Relaxed surfaces of HgMg2F6 (P42/mnm)

Miller indices refer to the conventional cell with roughly a = 4.8 Å, c = 9.7 Å. A slab's termination, or an adsorbate's site, needn't be the most stable one. Unless it was free, the lattice is the bulk crystal's, which may come from another functional.

A (110) slab (36 F, 6 Hg and 12 Mg atoms), relaxed in r2SCAN:
54
Lattice="6.86 0 0 0 9.6773 0 0 0 24.0652" pbc="T T F"
F 0 2.991 7.211
F 0 6.686 7.211
F 0 0 7.414
Hg 0 4.839 8.335
F 2.105 1.822 8.44
F 4.755 1.822 8.44
F 2.105 7.855 8.44
F 4.755 7.855 8.44
Hg 3.43 0 8.46
Mg 0 1.595 8.511
Mg 0 8.083 8.511
F 2.272 4.839 8.643
F 4.588 4.839 8.643
Mg 3.43 3.244 8.782
Mg 3.43 6.433 8.782
F 0 0 9.813
F 0 2.998 9.998
F 0 6.679 9.998
F 3.43 2.984 10.651
F 3.43 6.694 10.651
F 3.43 0 10.795
Hg 0 0 12.033
Mg 3.43 1.564 12.033
F 1.453 1.816 12.033
F 5.407 1.816 12.033
Mg 0 3.198 12.033
F 1.208 4.839 12.033
Hg 3.43 4.839 12.033
F 5.652 4.839 12.033
Mg 0 6.479 12.033
F 1.453 7.861 12.033
F 5.407 7.861 12.033
Mg 3.43 8.113 12.033
F 3.43 0 13.27
F 3.43 2.984 13.414
F 3.43 6.694 13.414
F 0 2.998 14.067
F 0 6.679 14.067
F 0 0 14.253
Mg 3.43 3.244 15.283
Mg 3.43 6.433 15.283
F 2.272 4.839 15.422
F 4.588 4.839 15.422
Hg 3.43 0 15.605
Mg 0 1.595 15.555
F 2.105 1.822 15.625
F 4.755 1.822 15.625
F 2.105 7.855 15.625
F 4.755 7.855 15.625
Mg 0 8.083 15.555
Hg 0 4.839 15.731
F 0 0 16.651
F 0 2.991 16.854
F 0 6.686 16.854

A (110) slab with CO added as an adsorbate (1 C, 36 F, 6 Hg, 12 Mg and 1 O atoms), relaxed in r2SCAN with the first 36 atoms held:
56
Lattice="6.86 0 0 0 9.6773 0 0 0 24.0652" pbc="T T F"
F 0 2.991 5.961
F 0 6.686 5.961
F 0 0 6.164
Hg 0 4.839 7.085
Hg 3.43 0 7.21
F 2.105 1.822 7.19
F 4.755 1.822 7.19
F 2.105 7.855 7.19
F 4.755 7.855 7.19
Mg 0 1.595 7.261
Mg 0 8.083 7.261
F 2.272 4.839 7.393
F 4.588 4.839 7.393
Mg 3.43 3.244 7.532
Mg 3.43 6.433 7.532
F 0 0 8.563
F 0 2.998 8.748
F 0 6.679 8.748
F 3.43 2.984 9.401
F 3.43 6.694 9.401
F 3.43 0 9.545
Hg 0 0 10.783
Mg 3.43 1.564 10.783
F 1.453 1.816 10.783
F 5.407 1.816 10.783
Mg 0 3.198 10.783
F 1.208 4.839 10.783
Hg 3.43 4.839 10.783
F 5.652 4.839 10.783
Mg 0 6.479 10.783
F 1.453 7.861 10.783
F 5.407 7.861 10.783
Mg 3.43 8.113 10.783
F 3.43 0 12.02
F 3.43 2.984 12.164
F 3.43 6.694 12.164
F 0.026 3.017 12.804
F 0.029 6.661 12.804
F 0.025 0.001 13.009
F 4.715 4.839 13.941
Mg 3.544 3.249 14.026
Mg 3.544 6.429 14.026
Mg 0.039 1.615 14.281
F 4.813 1.78 14.335
F 2.108 1.949 14.34
F 2.109 7.731 14.341
F 4.814 7.899 14.334
Mg 0.04 8.064 14.281
Hg 3.334 0 14.384
Hg 0.118 4.839 14.437
F 2.433 4.839 14.453
F 0.245 0.001 15.4
F 6.817 3.004 15.601
F 6.818 6.674 15.6
C 2.546 0.014 16.668
O 2.159 0.035 17.719

A (110) slab with CO added as an adsorbate (1 C, 36 F, 6 Hg, 12 Mg and 1 O atoms), relaxed in r2SCAN with the first 36 atoms held:
56
Lattice="6.86 0 0 0 9.6773 0 0 0 24.0652" pbc="T T F"
F 0 2.991 5.961
F 0 6.686 5.961
F 0 0 6.164
Hg 0 4.839 7.085
Hg 3.43 0 7.21
F 2.105 1.822 7.19
F 4.755 1.822 7.19
F 2.105 7.855 7.19
F 4.755 7.855 7.19
Mg 0 1.595 7.261
Mg 0 8.083 7.261
F 2.272 4.839 7.393
F 4.588 4.839 7.393
Mg 3.43 3.244 7.532
Mg 3.43 6.433 7.532
F 0 0 8.563
F 0 2.998 8.748
F 0 6.679 8.748
F 3.43 2.984 9.401
F 3.43 6.694 9.401
F 3.43 0 9.545
Hg 0 0 10.783
Mg 3.43 1.564 10.783
F 1.453 1.816 10.783
F 5.407 1.816 10.783
Mg 0 3.198 10.783
F 1.208 4.839 10.783
Hg 3.43 4.839 10.783
F 5.652 4.839 10.783
Mg 0 6.479 10.783
F 1.453 7.861 10.783
F 5.407 7.861 10.783
Mg 3.43 8.113 10.783
F 3.43 0 12.02
F 3.43 2.984 12.164
F 3.43 6.694 12.164
F 0 2.981 12.81
F 0 6.678 12.811
F 0.001 9.641 13.007
Mg 3.431 6.418 14.022
Mg 3.432 3.224 14.076
F 2.267 4.839 14.13
F 4.596 4.84 14.124
Mg 0 1.563 14.292
F 2.085 1.769 14.322
F 4.775 1.765 14.317
Mg 0 8.055 14.319
Hg 3.428 9.645 14.335
Hg 0.001 4.809 14.413
F 2.102 7.826 14.396
F 4.757 7.828 14.396
F 0.001 9.655 15.414
F 6.855 2.968 15.599
F -0.001 6.634 15.601
C 3.454 3.269 16.511
O 3.474 3.241 17.631

A (110) slab with CO added as an adsorbate (1 C, 36 F, 6 Hg, 12 Mg and 1 O atoms), relaxed in r2SCAN with the first 36 atoms held:
56
Lattice="6.86 0 0 0 9.6773 0 0 0 24.0652" pbc="T T F"
F 0 2.991 5.961
F 0 6.686 5.961
F 0 0 6.164
Hg 0 4.839 7.085
Hg 3.43 0 7.21
F 2.105 1.822 7.19
F 4.755 1.822 7.19
F 2.105 7.855 7.19
F 4.755 7.855 7.19
Mg 0 1.595 7.261
Mg 0 8.083 7.261
F 2.272 4.839 7.393
F 4.588 4.839 7.393
Mg 3.43 3.244 7.532
Mg 3.43 6.433 7.532
F 0 0 8.563
F 0 2.998 8.748
F 0 6.679 8.748
F 3.43 2.984 9.401
F 3.43 6.694 9.401
F 3.43 0 9.545
Hg 0 0 10.783
Mg 3.43 1.564 10.783
F 1.453 1.816 10.783
F 5.407 1.816 10.783
Mg 0 3.198 10.783
F 1.208 4.839 10.783
Hg 3.43 4.839 10.783
F 5.652 4.839 10.783
Mg 0 6.479 10.783
F 1.453 7.861 10.783
F 5.407 7.861 10.783
Mg 3.43 8.113 10.783
F 3.43 0 12.02
F 3.43 2.984 12.164
F 3.43 6.694 12.164
F 0 3.004 12.816
F 0 6.673 12.815
F 6.855 0 13.005
Mg 3.433 3.242 14.033
Mg 3.433 6.435 14.033
F 2.276 4.839 14.179
F 4.592 4.839 14.176
Mg 0.003 1.599 14.298
Mg 0.003 8.078 14.298
Hg 3.444 0 14.369
F 2.105 1.827 14.369
F 4.766 1.831 14.373
F 2.104 7.85 14.367
F 4.767 7.846 14.373
Hg 0.004 4.839 14.479
F 0.001 0 15.405
F 0.013 2.99 15.61
F 0.014 6.688 15.61
O 2.591 9.656 17.021
C 1.729 9.652 17.752

A (110) slab (36 F, 6 Hg and 12 Mg atoms), relaxed in r2SCAN with the first 36 atoms held:
54
Lattice="6.86 0 0 0 9.6773 0 0 0 24.0652" pbc="T T F"
F 0 2.991 5.961
F 0 6.686 5.961
F 0 0 6.164
Hg 0 4.839 7.085
Hg 3.43 0 7.21
F 2.105 1.822 7.19
F 4.755 1.822 7.19
F 2.105 7.855 7.19
F 4.755 7.855 7.19
Mg 0 1.595 7.261
Mg 0 8.083 7.261
F 2.272 4.839 7.393
F 4.588 4.839 7.393
Mg 3.43 3.244 7.532
Mg 3.43 6.433 7.532
F 0 0 8.563
F 0 2.998 8.748
F 0 6.679 8.748
F 3.43 2.984 9.401
F 3.43 6.694 9.401
F 3.43 0 9.545
Hg 0 0 10.783
Mg 3.43 1.564 10.783
F 1.453 1.816 10.783
F 5.407 1.816 10.783
Mg 0 3.198 10.783
F 1.208 4.839 10.783
Hg 3.43 4.839 10.783
F 5.652 4.839 10.783
Mg 0 6.479 10.783
F 1.453 7.861 10.783
F 5.407 7.861 10.783
Mg 3.43 8.113 10.783
F 3.43 0 12.02
F 3.43 2.984 12.164
F 3.43 6.694 12.164
F 0.019 2.997 12.805
F 0.019 6.68 12.805
F 6.84 0 13.003
F 4.774 4.839 13.913
Mg 3.622 3.238 14.033
Mg 3.622 6.439 14.033
Mg 0.013 1.602 14.282
Mg 0.013 8.076 14.282
Hg 3.1 0 14.36
F 4.77 1.667 14.36
F 2.132 1.986 14.371
Hg 0.191 4.839 14.431
F 2.495 4.839 14.447
F 2.132 7.692 14.371
F 4.77 8.011 14.36
F 0.531 0 15.32
F 6.736 3.008 15.564
F 6.736 6.669 15.564
